Relaxed point defects in MgAl2SiC3 (P63mc)

Each is one defect in a periodic cell, named by the atoms that it adds and removes. Nearby atoms may have rearranged, and its site needn't be the most stable one. Unless it was free, the lattice is the bulk crystal's, which may come from another functional.

C in place of one Al atom (Al35C55Mg18Si18, charge +1), loosely relaxed in r2SCAN:
126
Lattice="9.8442 0 0 4.9221 8.5253 0 0 0 16.5579" pbc="T T T"
Mg 3.267 0.007 0.132
Mg 6.58 0.01 0.132
Mg 4.925 2.83 0.128
Mg 6.574 5.69 0.129
Mg 9.843 5.668 0.131
Mg 13.117 5.692 0.128
Mg 1.654 2.85 0.16
Mg 8.189 2.852 0.161
Mg 4.924 8.507 0.161
C 3.281 1.898 1.649
C 6.558 1.898 1.649
C 9.841 1.892 1.643
C 4.919 4.734 1.594
C 8.195 4.734 1.65
C 11.488 4.733 1.649
C 9.842 7.576 1.632
C 13.127 7.571 1.648
C 6.557 7.571 1.651
Al 1.64 0.949 2.145
Al 4.923 0.947 2.139
Al 8.206 0.949 2.145
Al 3.299 3.799 2.148
Al 6.547 3.8 2.149
Al 9.845 3.788 2.143
Al 4.923 6.612 2.149
Al 8.206 6.632 2.14
Al 11.485 6.632 2.139
Al 3.28 1.894 3.945
Al 6.563 1.894 3.946
Al 8.204 4.734 3.944
Al 11.484 4.734 3.945
Al 6.561 7.578 3.946
Al 13.125 7.577 3.947
Al 9.843 1.894 3.958
Al 4.922 4.735 4.031
Al 9.843 7.577 3.96
C 1.644 0.948 4.256
C 8.204 0.948 4.256
C 4.924 0.951 4.26
C 3.28 3.788 4.266
C 6.57 3.789 4.266
C 9.847 3.792 4.256
C 4.924 6.637 4.266
C 8.205 6.631 4.26
C 11.488 6.631 4.26
Si 1.637 0.944 6.11
Si 8.201 0.944 6.111
Si 4.919 0.958 6.107
Si 3.279 3.786 6.124
Si 6.56 3.786 6.125
Si 9.842 3.786 6.11
Si 4.919 6.629 6.124
Si 8.189 6.621 6.107
Si 11.492 6.621 6.107
C 9.836 1.888 6.746
C 4.915 4.73 6.731
C 9.837 7.572 6.746
C 3.268 1.878 6.762
C 6.562 1.878 6.762
C 8.206 4.728 6.762
C 11.467 4.729 6.763
C 6.56 7.58 6.762
C 13.113 7.58 6.762
Mg 9.842 5.778 8.316
Mg 8.283 8.475 8.317
Mg 11.401 8.476 8.316
Mg 1.67 2.859 8.353
Mg 4.92 2.853 8.429
Mg 8.175 2.855 8.354
Mg 3.29 5.676 8.429
Mg 6.552 5.677 8.431
Mg 4.92 8.492 8.353
C 3.295 3.799 9.837
C 4.925 6.619 9.849
C 4.924 0.953 9.915
C 6.554 3.8 9.855
C 8.203 6.632 9.908
C 11.491 6.631 9.914
C 1.336 1.137 10.023
C 8.51 1.127 10.014
C 9.844 1.894 10.028
C 9.854 3.431 10.022
Al 6.61 1.944 10.442
Al 3.229 1.953 10.446
Al 4.917 4.734 10.45
Al 8.184 4.671 10.444
Al 11.508 4.662 10.446
Al 6.495 7.592 10.444
Al 9.843 7.577 10.448
Al 13.193 7.593 10.443
Al 1.525 1.016 12.233
Al 4.923 0.953 12.248
Al 8.317 1.013 12.235
Al 9.844 3.655 12.232
Al 11.489 6.629 12.248
Al 8.2 6.629 12.255
Al 3.272 3.784 12.396
Al 6.572 3.784 12.363
Al 4.922 6.642 12.373
C 3.249 1.869 12.521
C 6.59 1.87 12.52
C 4.92 4.734 12.535
C 8.234 4.72 12.522
C 11.447 4.72 12.521
C 6.565 7.612 12.521
C 9.842 7.576 12.529
C 13.118 7.613 12.521
C 9.841 1.892 12.811
Si 3.269 1.863 14.407
Si 6.582 1.867 14.405
Si 4.928 4.738 14.409
Si 8.238 4.738 14.406
Si 11.451 4.742 14.406
Si 6.581 7.61 14.406
Si 9.847 7.58 14.393
Si 13.111 7.612 14.406
Si 9.847 1.896 14.564
C 4.93 0.956 15.004
C 3.279 3.79 14.972
C 6.58 3.79 14.984
C 4.929 6.647 14.981
C 8.209 6.637 15.009
C 11.495 6.637 15.004
C 1.683 0.931 15.133
C 8.175 0.934 15.13
C 9.849 3.837 15.131

Mg in place of one C atom (Al36C53Mg19Si18, charge +2), loosely relaxed in r2SCAN:
126
Lattice="9.8442 0 0 4.9221 8.5253 0 0 0 16.5579" pbc="T T T"
Mg 1.642 2.843 0.144
Mg 4.899 2.834 0.144
Mg 8.195 2.855 0.128
Mg 6.558 5.67 0.121
Mg 9.838 5.663 0.126
Mg 13.108 5.657 0.139
Mg 4.929 8.501 0.125
Mg 8.198 8.517 0.127
Mg 11.443 8.496 0.133
C 3.25 1.87 1.632
C 6.535 1.873 1.646
C 9.817 1.868 1.64
C 4.893 4.704 1.615
C 8.188 4.718 1.624
C 11.455 4.706 1.637
C 13.101 7.544 1.642
C 6.548 7.554 1.618
C 9.823 7.557 1.574
Al 1.617 0.924 2.141
Al 4.886 0.909 2.135
Al 8.186 0.924 2.112
Al 3.255 3.765 2.144
Al 6.546 3.787 2.123
Al 9.821 3.763 2.147
Al 4.919 6.595 2.114
Al 8.205 6.619 2.132
Al 11.437 6.603 2.135
Al 6.517 1.896 3.882
Al 4.892 4.7 3.938
Al 8.18 4.718 3.944
Al 6.542 7.537 3.924
Al 13.113 7.507 3.868
Al 3.244 1.867 3.958
Al 9.821 1.869 4.015
Al 11.449 4.7 3.961
Al 9.821 7.553 4.012
C 4.898 0.93 4.243
C 8.153 0.896 4.239
C 6.543 3.774 4.234
C 4.908 6.595 4.223
C 8.186 6.61 4.245
C 11.465 6.601 4.245
C 1.614 0.9 4.284
C 3.251 3.762 4.251
C 9.807 3.764 4.314
Si 7.829 0.685 5.984
Si 4.871 0.913 6.103
Si 3.263 3.77 6.104
Si 6.525 3.795 6.083
Si 4.911 6.56 6.071
Si 8.146 6.59 6.115
Si 11.451 6.578 6.108
Si 1.717 0.76 6.153
Si 9.764 3.933 6.209
C 6.515 1.862 6.726
C 4.884 4.692 6.723
C 6.561 7.438 6.743
C 9.81 7.549 6.726
C 13.078 7.491 6.72
C 3.296 1.86 6.767
C 8.103 4.803 6.763
C 11.485 4.774 6.778
Mg 9.634 1.761 7.433
Mg 3.332 0.009 8.441
Mg 6.565 0.013 8.431
Mg 4.934 2.82 8.441
Mg 6.624 5.72 8.422
Mg 13.1 5.711 8.428
Mg 1.878 3.013 8.469
Mg 7.996 3.221 8.509
Mg 9.867 5.756 8.452
Mg 5.099 8.121 8.474
C 8.289 1.009 9.561
C 1.673 0.968 9.821
C 3.308 3.818 9.931
C 9.863 3.844 9.933
C 8.248 6.683 9.875
C 4.981 0.983 9.961
C 6.593 3.838 9.981
C 4.967 6.65 9.989
C 11.532 6.693 9.951
Al 6.683 1.885 10.431
Al 9.851 1.891 10.373
Al 4.933 4.751 10.448
Al 13.163 7.705 10.432
Al 3.296 1.902 10.455
Al 8.237 4.844 10.504
Al 11.511 4.788 10.46
Al 6.65 7.614 10.495
Al 9.86 7.601 10.462
Al 4.966 0.987 12.21
Al 6.584 3.817 12.226
Al 9.87 3.811 12.23
Al 4.946 6.648 12.211
Al 11.526 6.669 12.231
Al 3.3 3.812 12.278
Al 1.658 0.981 12.385
Al 8.246 6.67 12.431
C 3.311 1.912 12.542
C 6.598 1.924 12.536
C 9.867 1.929 12.533
C 11.501 4.768 12.544
C 6.578 7.602 12.549
C 13.162 7.609 12.534
C 4.941 4.756 12.552
C 8.226 4.758 12.553
C 9.889 7.62 12.554
Al 8.24 0.98 12.675
Si 3.32 1.919 14.409
Si 6.543 1.949 14.419
Si 9.902 1.956 14.421
Si 8.227 4.74 14.409
Si 4.939 4.753 14.406
Si 11.504 4.762 14.403
Si 13.157 7.545 14.416
Si 6.568 7.595 14.412
Si 9.888 7.615 14.407
C 8.233 0.977 14.948
C 1.671 0.978 15.007
C 4.951 0.984 15.044
C 3.301 3.81 15.025
C 6.586 3.816 15.039
C 9.875 3.817 15.043
C 4.949 6.648 15.041
C 8.228 6.656 14.987
C 11.522 6.653 15.038

Mg in place of one C atom (Al36C53Mg19Si18, charge +4), loosely relaxed in r2SCAN:
126
Lattice="9.8442 0 0 4.9221 8.5253 0 0 0 16.5579" pbc="T T T"
Mg 4.923 2.873 0.15
Mg 9.84 5.732 0.144
Mg 3.29 0.008 0.159
Mg 6.559 0.013 0.161
Mg 3.296 5.667 0.192
Mg 6.549 5.668 0.19
Mg 1.997 3.028 0.264
Mg 7.847 3.028 0.262
Mg 4.918 8.155 0.253
C 9.844 1.924 1.085
C 4.92 4.742 1.476
C 9.842 7.589 1.536
C 3.286 1.921 1.673
C 6.556 1.922 1.673
C 8.18 4.738 1.663
C 11.505 4.736 1.668
C 6.542 7.569 1.677
C 13.145 7.57 1.681
Al 1.584 0.99 2.094
Al 8.265 0.992 2.094
Al 9.845 3.74 2.088
Al 4.925 0.925 2.159
Al 3.388 3.854 2.241
Al 6.459 3.858 2.241
Al 4.926 6.522 2.24
Al 8.233 6.66 2.155
Al 11.458 6.661 2.156
Al 3.274 1.895 3.907
Al 6.569 1.895 3.906
Al 8.211 4.742 3.904
Al 11.476 4.741 3.902
Al 6.562 7.593 3.9
Al 13.126 7.594 3.898
Al 9.844 7.583 4.106
C 1.633 0.961 4.207
C 4.925 0.965 4.243
C 8.216 0.962 4.208
C 9.846 3.791 4.216
C 8.196 6.637 4.244
C 11.499 6.636 4.243
C 3.274 3.793 4.257
C 6.575 3.794 4.257
C 4.925 6.653 4.278
Al 9.845 1.903 4.436
Al 4.922 4.744 4.379
Si 1.687 0.923 6.101
Si 8.155 0.926 6.099
Si 4.92 0.967 6.089
Si 3.225 3.769 6.101
Si 6.616 3.767 6.102
Si 9.84 3.861 6.111
Si 8.191 6.625 6.095
Si 11.495 6.625 6.095
Si 4.919 6.688 6.131
C 9.838 1.885 6.626
C 3.262 1.893 6.728
C 6.568 1.894 6.727
C 4.915 4.727 6.65
C 8.198 4.745 6.735
C 11.476 4.747 6.736
C 9.839 7.57 6.694
C 6.568 7.591 6.758
C 13.107 7.591 6.758
Mg 4.918 2.846 8.275
Mg 8.174 2.894 8.344
Mg 11.511 2.894 8.342
Mg 4.92 8.495 8.328
Mg 8.256 8.517 8.333
Mg 11.43 8.518 8.332
Mg 6.626 5.64 8.392
Mg 13.06 5.641 8.391
Mg 9.843 5.7 8.399
C 4.924 0.939 9.682
C 9.844 3.776 9.669
C 1.666 0.957 9.93
C 8.183 0.96 9.926
C 3.269 3.812 9.897
C 6.579 3.813 9.901
C 4.925 6.633 9.891
C 8.224 6.615 9.947
C 11.469 6.614 9.948
Al 3.399 1.917 10.332
Al 6.442 1.92 10.329
Al 9.844 1.965 10.275
Al 6.57 7.539 10.323
Al 13.117 7.54 10.324
Al 4.92 4.73 10.366
Al 8.294 4.679 10.443
Al 11.392 4.677 10.439
Al 9.841 7.643 10.427
Al 1.8 0.956 11.934
Al 8.049 0.96 11.928
Al 3.29 3.811 12.174
Al 6.556 3.813 12.176
Al 4.925 6.619 12.165
Al 8.192 6.623 12.189
Al 11.491 6.625 12.183
C 3.283 1.93 12.521
C 6.562 1.932 12.525
C 8.225 4.695 12.54
C 11.459 4.689 12.536
C 4.92 4.751 12.536
C 9.84 7.559 12.529
Al 4.925 0.942 12.575
C 6.517 7.658 12.588
C 13.17 7.659 12.583
Al 9.841 3.595 12.719
Mg 9.842 0.53 13.611
Si 3.227 1.914 14.4
Si 6.618 1.91 14.404
Si 4.922 4.725 14.401
Si 8.163 4.721 14.405
Si 11.528 4.72 14.404
Si 9.847 7.53 14.393
Si 6.643 7.498 14.48
Si 13.049 7.494 14.481
C 4.928 0.945 14.917
C 9.848 3.738 14.917
C 3.284 3.783 15.044
C 6.569 3.785 15.048
C 8.224 6.59 15.037
C 11.475 6.587 15.028
C 1.64 0.931 15.093
C 8.205 0.92 15.108
C 4.927 6.618 15.063
Si 9.844 1.946 15.677

Mg in place of one C atom (Al36C53Mg19Si18, charge -2), relaxed in r2SCAN:
126
Lattice="9.8442 0 0 4.9221 8.5253 0 0 0 16.5579" pbc="T T T"
Mg 9.842 0.029 0.127
Mg 4.923 2.83 0.133
Mg 8.229 2.825 0.126
Mg 11.456 2.824 0.128
Mg 6.575 5.691 0.133
Mg 13.115 5.69 0.133
Mg 3.24 0.023 0.171
Mg 6.601 0.022 0.169
Mg 9.844 5.636 0.171
C 9.84 1.891 1.415
C 3.269 1.888 1.636
C 6.566 1.888 1.633
C 4.917 4.732 1.617
C 8.205 4.729 1.63
C 11.474 4.728 1.635
C 6.559 7.58 1.63
C 9.841 7.575 1.574
C 13.122 7.581 1.632
Al 4.923 0.927 2.14
Al 3.279 3.787 2.119
Al 6.564 3.788 2.119
Al 4.922 6.632 2.119
Al 8.222 6.641 2.138
Al 11.467 6.641 2.14
Al 1.558 0.994 2.172
Al 8.284 0.993 2.17
Al 9.844 3.693 2.172
Al 3.281 1.889 3.906
Al 6.561 1.891 3.908
Al 4.92 4.734 3.946
Al 8.204 4.739 3.907
Al 11.48 4.738 3.906
Al 6.566 7.577 3.908
Al 13.122 7.578 3.91
Al 9.843 7.577 4.045
C 1.667 0.932 4.208
C 8.182 0.936 4.208
C 4.924 0.955 4.233
C 3.279 3.788 4.235
C 6.567 3.79 4.231
C 9.844 3.821 4.208
C 4.925 6.634 4.231
C 8.201 6.63 4.238
C 11.492 6.63 4.235
Al 9.845 1.895 4.558
Si 1.809 0.841 6.115
Si 8.02 0.842 6.111
Si 4.917 0.977 6.108
Si 3.291 3.794 6.09
Si 6.547 3.794 6.088
Si 9.837 3.984 6.115
Si 4.919 6.614 6.088
Si 8.174 6.612 6.113
Si 11.509 6.61 6.109
C 3.37 1.878 6.746
C 6.452 1.901 6.738
C 4.913 4.729 6.716
C 8.145 4.806 6.746
C 11.517 4.816 6.748
C 6.594 7.486 6.745
C 13.081 7.476 6.739
C 9.837 7.571 6.707
Mg 9.833 1.885 7.202
Mg 3.284 0.001 8.442
Mg 4.92 2.798 8.38
Mg 1.882 2.983 8.421
Mg 7.957 2.996 8.422
Mg 6.603 5.705 8.379
Mg 9.847 5.684 8.441
Mg 13.087 5.702 8.38
Mg 4.932 8.234 8.425
Mg 11.482 8.523 8.446
C 4.927 0.942 9.923
C 3.292 3.796 9.928
C 6.561 3.797 9.938
C 4.928 6.627 9.941
C 8.215 6.638 9.912
C 11.483 6.639 9.92
C 1.697 0.919 10.025
C 8.158 0.922 10.02
C 9.848 3.855 10.026
Al 9.845 1.896 10.103
Al 4.922 4.735 10.432
Al 3.313 1.888 10.471
Al 6.534 1.888 10.471
Al 8.196 4.773 10.475
Al 11.496 4.768 10.472
Al 6.591 7.553 10.475
Al 9.842 7.575 10.467
Al 13.104 7.555 10.472
Al 1.604 0.97 12.165
Al 8.241 0.969 12.168
Al 9.845 3.746 12.164
Al 4.924 0.949 12.333
Al 3.28 3.788 12.306
Al 6.566 3.788 12.299
Al 4.923 6.635 12.296
Al 11.487 6.631 12.34
Al 8.204 6.631 12.359
C 3.271 1.89 12.559
C 6.569 1.89 12.56
C 9.842 1.892 12.6
C 4.921 4.735 12.551
C 8.207 4.726 12.562
C 11.477 4.727 12.56
C 6.557 7.585 12.562
C 9.843 7.577 12.572
C 13.126 7.584 12.561
Si 3.271 1.885 14.414
Si 6.581 1.886 14.414
Si 9.847 1.897 14.42
Si 4.926 4.739 14.418
Si 8.224 4.727 14.416
Si 11.471 4.731 14.415
Si 6.564 7.602 14.416
Si 9.848 7.582 14.445
Si 13.128 7.599 14.414
C 4.932 0.957 15.022
C 3.287 3.794 15.03
C 6.573 3.794 15.034
C 4.93 6.642 15.035
C 8.209 6.636 15.017
C 11.496 6.638 15.021
C 1.665 0.945 15.06
C 8.196 0.945 15.06
C 9.853 3.815 15.061

Mg in place of one C atom (Al36C53Mg19Si18, charge -4), loosely relaxed in r2SCAN:
126
Lattice="9.8442 0 0 4.9221 8.5253 0 0 0 16.5579" pbc="T T T"
Mg 4.933 2.801 0.039
Mg 13.059 5.614 0.128
Mg 9.823 5.657 0.058
Mg 11.388 8.503 0.14
Mg 8.251 8.52 0.232
Mg 14.697 8.474 0.184
C 9.821 1.851 1.632
C 4.897 4.687 1.639
C 3.269 1.855 1.684
C 6.541 1.88 1.664
C 8.21 4.708 1.671
C 11.474 4.717 1.653
C 6.539 7.538 1.678
C 13.099 7.545 1.733
C 9.821 7.574 1.667
Al 1.62 0.927 2.128
Al 8.174 0.935 2.138
Al 3.259 3.743 2.11
Al 9.846 3.747 2.089
Al 6.567 3.78 2.065
Al 4.906 6.578 2.128
Al 8.188 6.592 2.125
Al 11.457 6.609 2.145
Al 4.921 0.954 2.176
Al 4.914 4.699 3.918
Al 8.203 4.71 3.897
Al 11.475 4.718 3.928
Al 6.547 7.543 3.925
Al 13.113 7.552 3.914
Al 3.265 1.877 3.953
Al 6.556 1.901 3.955
Al 9.83 1.875 3.966
Al 9.827 7.562 3.962
C 1.631 0.919 4.245
C 8.191 0.929 4.248
C 9.844 3.772 4.24
C 4.911 6.599 4.243
C 4.919 0.937 4.254
C 3.271 3.775 4.252
C 6.563 3.79 4.254
C 8.196 6.61 4.254
C 11.468 6.614 4.266
Si 1.634 0.934 6.105
Si 4.917 0.947 6.11
Si 8.186 0.933 6.101
Si 3.273 3.785 6.112
Si 6.551 3.793 6.108
Si 9.837 3.777 6.1
Si 4.907 6.6 6.095
Si 8.188 6.608 6.113
Si 11.48 6.611 6.125
C 3.277 1.882 6.707
C 6.54 1.886 6.7
C 9.827 1.882 6.69
C 4.899 4.729 6.731
C 8.201 4.722 6.734
C 11.465 4.715 6.737
C 6.538 7.547 6.722
C 13.123 7.548 6.723
C 9.824 7.566 6.742
Mg 9.846 0.029 8.349
Mg 3.309 0.042 8.407
Mg 6.581 0.045 8.417
Mg 1.682 2.886 8.403
Mg 4.943 2.877 8.447
Mg 8.158 2.876 8.376
Mg 3.324 5.728 8.479
Mg 6.544 5.723 8.452
Mg 9.839 5.686 8.453
C 1.675 1.006 9.673
C 8.191 0.99 9.672
C 6.556 3.815 9.738
C 4.953 0.993 9.912
C 3.312 3.821 9.854
C 9.844 3.854 9.915
C 8.205 6.677 9.934
C 11.544 6.682 9.876
C 4.952 6.674 10.009
Al 9.832 1.863 10.311
Al 3.268 1.921 10.434
Al 8.105 4.738 10.448
Al 11.553 4.787 10.444
Al 9.894 7.609 10.421
Al 6.573 7.729 10.435
Al 6.625 1.959 10.456
Al 4.966 4.699 10.498
Al 13.148 7.71 10.457
Al 9.84 3.841 12.05
Al 8.207 6.703 12.132
Al 4.94 0.968 12.211
Al 4.956 6.654 12.231
Al 1.436 1.236 12.3
Al 11.56 6.714 12.283
Al 8.415 1.167 12.412
Al 3.267 3.791 12.446
C 3.277 1.881 12.503
C 6.594 1.879 12.533
C 8.179 4.827 12.524
C 11.497 4.825 12.497
C 9.887 7.591 12.473
C 4.916 4.76 12.574
C 6.565 7.713 12.593
C 13.19 7.688 12.632
Al 6.571 3.792 12.733
Si 9.854 2.426 13.798
Mg 0.175 0 14.181
Si 7.447 7.9 14.284
Si 3.31 1.708 14.42
Si 11.399 4.736 14.381
Si 8.27 4.763 14.421
Si 9.724 7.63 14.356
Si 6.605 1.74 14.458
Si 4.781 4.809 14.457
Si 12.856 7.451 14.582
C 6.591 3.765 14.942
C 3.233 3.74 14.967
C 11.316 6.557 15.018
C 4.996 0.993 15.068
C 9.841 3.856 15.117
C 4.597 6.537 15.208
C 8.274 6.464 15.159
C 7.97 0.677 15.289
C 1.921 0.769 15.347
Mg 1.6 2.686 16.488
Mg 8.273 2.694 16.524
Mg 6.509 5.815 16.478

Mg in place of one C atom (Al36C53Mg19Si18, charge +3, atomic moments summing to 0.5 μB), loosely relaxed in r2SCAN:
126
Lattice="9.8442 0 0 4.9221 8.5253 0 0 0 16.5579" pbc="T T T"
Mg 4.916 2.838 0.147
Mg 1.661 2.859 0.129
Mg 8.185 2.859 0.126
Mg 3.276 5.662 0.131
Mg 6.557 5.663 0.126
Mg 9.844 5.678 0.118
Mg 4.922 8.488 0.121
Mg 8.222 8.507 0.116
Mg 11.456 8.503 0.123
C 3.267 1.873 1.626
C 6.557 1.876 1.641
C 9.836 1.875 1.649
C 4.911 4.713 1.617
C 8.199 4.718 1.627
C 11.471 4.715 1.637
C 6.561 7.559 1.613
C 9.836 7.562 1.587
C 13.115 7.557 1.636
Al 1.637 0.925 2.118
Al 4.911 0.919 2.129
Al 8.2 0.93 2.112
Al 3.273 3.771 2.131
Al 6.559 3.782 2.124
Al 9.836 3.773 2.123
Al 4.926 6.608 2.113
Al 8.214 6.62 2.123
Al 11.461 6.617 2.126
Al 3.272 1.882 3.939
Al 6.544 1.894 3.903
Al 4.912 4.712 3.9
Al 8.19 4.721 3.926
Al 11.477 4.715 3.935
Al 6.556 7.54 3.916
Al 13.126 7.534 3.893
Al 9.839 1.875 3.971
Al 9.837 7.559 3.982
C 4.918 0.934 4.243
C 3.275 3.774 4.232
C 6.556 3.779 4.228
C 4.92 6.604 4.213
C 8.202 6.613 4.244
C 11.482 6.613 4.249
C 1.637 0.913 4.279
C 8.185 0.916 4.273
C 9.832 3.773 4.306
Si 1.79 0.777 6.104
Si 7.957 0.772 6.058
Si 4.906 0.921 6.098
Si 3.299 3.784 6.075
Si 6.529 3.796 6.072
Si 9.808 3.971 6.147
Si 4.924 6.56 6.052
Si 8.177 6.598 6.107
Si 11.471 6.605 6.106
C 6.522 1.887 6.749
C 4.905 4.706 6.717
C 6.569 7.47 6.728
C 13.116 7.504 6.742
C 9.829 7.556 6.736
C 3.308 1.882 6.752
C 8.143 4.775 6.757
C 11.509 4.758 6.773
Mg 9.829 1.829 7.804
Mg 6.544 0.006 8.434
Mg 9.842 5.733 8.449
Mg 4.98 8.028 8.413
Mg 8.237 8.521 8.423
Mg 4.93 2.806 8.479
Mg 2.021 3.078 8.453
Mg 7.861 3.132 8.464
Mg 6.62 5.72 8.453
Mg 13.084 5.721 8.455
C 1.608 0.995 9.615
C 8.261 1.003 9.6
C 9.847 3.802 9.833
C 8.208 6.674 9.904
C 4.937 0.975 9.972
C 3.296 3.811 9.981
C 6.566 3.82 9.983
C 4.939 6.647 9.997
C 11.507 6.675 9.951
Al 9.851 1.873 10.44
Al 13.132 7.7 10.448
Al 3.214 1.86 10.46
Al 6.652 1.866 10.456
Al 4.925 4.749 10.461
Al 8.234 4.791 10.479
Al 11.463 4.766 10.461
Al 9.84 7.592 10.452
Al 6.596 7.683 10.467
Al 4.933 0.973 12.195
Al 3.286 3.805 12.236
Al 6.563 3.807 12.228
Al 4.928 6.643 12.196
Al 11.499 6.658 12.227
Al 9.849 3.803 12.32
Al 8.215 6.659 12.328
C 3.286 1.907 12.541
C 6.569 1.912 12.54
C 9.847 1.913 12.538
C 8.205 4.751 12.544
C 11.485 4.756 12.541
C 6.559 7.594 12.54
C 9.857 7.605 12.548
C 13.139 7.595 12.538
C 4.922 4.751 12.556
Al 1.644 0.967 12.664
Al 8.211 0.966 12.67
Si 3.335 1.937 14.416
Si 6.525 1.942 14.417
Si 9.847 1.962 14.443
Si 8.196 4.747 14.406
Si 4.926 4.752 14.405
Si 11.505 4.76 14.401
Si 6.562 7.539 14.415
Si 13.136 7.531 14.412
Si 9.863 7.606 14.394
C 1.651 0.972 14.946
C 4.936 0.982 15.049
C 8.214 0.971 14.952
C 3.296 3.809 15.039
C 6.567 3.809 15.042
C 9.857 3.821 15.024
C 4.933 6.641 15.048
C 8.214 6.643 15.006
C 11.501 6.644 15.036

Mg in place of one C atom (Al36C53Mg19Si18, charge +1, atomic moments summing to 0.5 μB), loosely relaxed in r2SCAN:
126
Lattice="9.8442 0 0 4.9221 8.5253 0 0 0 16.5579" pbc="T T T"
Mg 3.26 0.004 0.144
Mg 8.197 2.846 0.138
Mg 6.552 5.675 0.133
Mg 9.838 5.66 0.143
Mg 4.922 8.515 0.138
Mg 11.447 8.502 0.15
Mg 4.899 2.828 0.152
Mg 11.473 2.834 0.151
Mg 13.103 5.668 0.151
C 3.243 1.873 1.645
C 6.53 1.877 1.632
C 9.811 1.872 1.6
C 4.891 4.714 1.624
C 8.186 4.723 1.628
C 11.449 4.71 1.645
C 6.545 7.562 1.628
C 9.819 7.561 1.56
C 13.096 7.553 1.632
Al 4.886 0.909 2.147
Al 8.186 0.934 2.135
Al 3.251 3.77 2.148
Al 6.544 3.784 2.129
Al 4.91 6.612 2.129
Al 8.206 6.629 2.145
Al 11.434 6.616 2.147
Al 1.596 0.938 2.158
Al 9.816 3.752 2.159
Al 6.515 1.893 3.908
Al 4.89 4.713 3.937
Al 13.102 7.53 3.906
Al 3.239 1.873 3.963
Al 8.176 4.724 3.956
Al 11.446 4.706 3.964
Al 6.541 7.554 3.951
Al 9.804 1.869 4.093
Al 9.822 7.562 4.066
C 4.89 0.939 4.242
C 8.142 0.907 4.227
C 6.538 3.78 4.231
C 4.904 6.609 4.228
C 8.183 6.617 4.248
C 11.463 6.604 4.243
C 1.609 0.917 4.307
C 3.251 3.77 4.254
C 9.806 3.773 4.312
Si 7.922 0.772 6.04
Si 4.883 0.955 6.109
Si 3.266 3.778 6.107
Si 6.509 3.792 6.082
Si 4.899 6.576 6.079
Si 8.15 6.597 6.12
Si 11.476 6.587 6.111
Si 1.722 0.801 6.202
Si 9.772 3.932 6.213
C 6.46 1.89 6.72
C 4.883 4.71 6.72
C 6.568 7.448 6.75
C 13.074 7.476 6.717
C 9.821 7.563 6.71
C 3.317 1.861 6.771
C 8.1 4.803 6.753
C 11.482 4.785 6.772
Mg 9.659 1.783 7.435
Mg 3.336 -0.001 8.432
Mg 6.56 0.002 8.406
Mg 4.933 2.807 8.409
Mg 1.895 2.994 8.436
Mg 6.63 5.722 8.392
Mg 9.869 5.739 8.431
Mg 13.096 5.709 8.408
Mg 5.07 8.113 8.445
Mg 7.935 3.184 8.453
C 8.289 0.999 9.545
C 8.252 6.665 9.814
C 1.688 0.953 9.926
C 3.314 3.811 9.906
C 9.868 3.835 9.934
C 4.987 0.968 9.958
C 6.595 3.827 9.981
C 4.967 6.643 9.983
C 11.53 6.682 9.954
Al 3.326 1.91 10.45
Al 6.686 1.87 10.425
Al 9.838 1.891 10.355
Al 4.932 4.742 10.432
Al 11.52 4.772 10.448
Al 13.162 7.698 10.425
Al 8.242 4.841 10.485
Al 6.667 7.567 10.483
Al 9.845 7.581 10.458
Al 1.662 0.973 12.224
Al 4.967 0.973 12.211
Al 6.587 3.807 12.205
Al 9.874 3.8 12.209
Al 4.948 6.644 12.202
Al 11.526 6.66 12.215
Al 3.305 3.804 12.301
C 3.311 1.901 12.54
C 6.601 1.915 12.53
C 9.879 1.918 12.532
C 8.229 4.743 12.547
C 4.946 4.751 12.545
C 11.504 4.76 12.539
Al 8.241 6.657 12.524
C 6.578 7.6 12.547
C 13.161 7.602 12.529
C 9.889 7.606 12.552
Al 8.248 0.974 12.686
Si 3.309 1.904 14.403
Si 6.544 1.943 14.415
Si 9.922 1.944 14.412
Si 8.229 4.719 14.408
Si 4.945 4.752 14.402
Si 11.505 4.758 14.401
Si 13.156 7.54 14.414
Si 6.558 7.612 14.409
Si 9.9 7.614 14.411
C 8.237 0.97 14.935
C 1.675 0.972 15.038
C 4.952 0.979 15.037
C 3.306 3.806 15.017
C 6.587 3.808 15.038
C 9.879 3.812 15.04
C 4.947 6.647 15.039
C 11.524 6.646 15.036
C 8.23 6.651 14.958
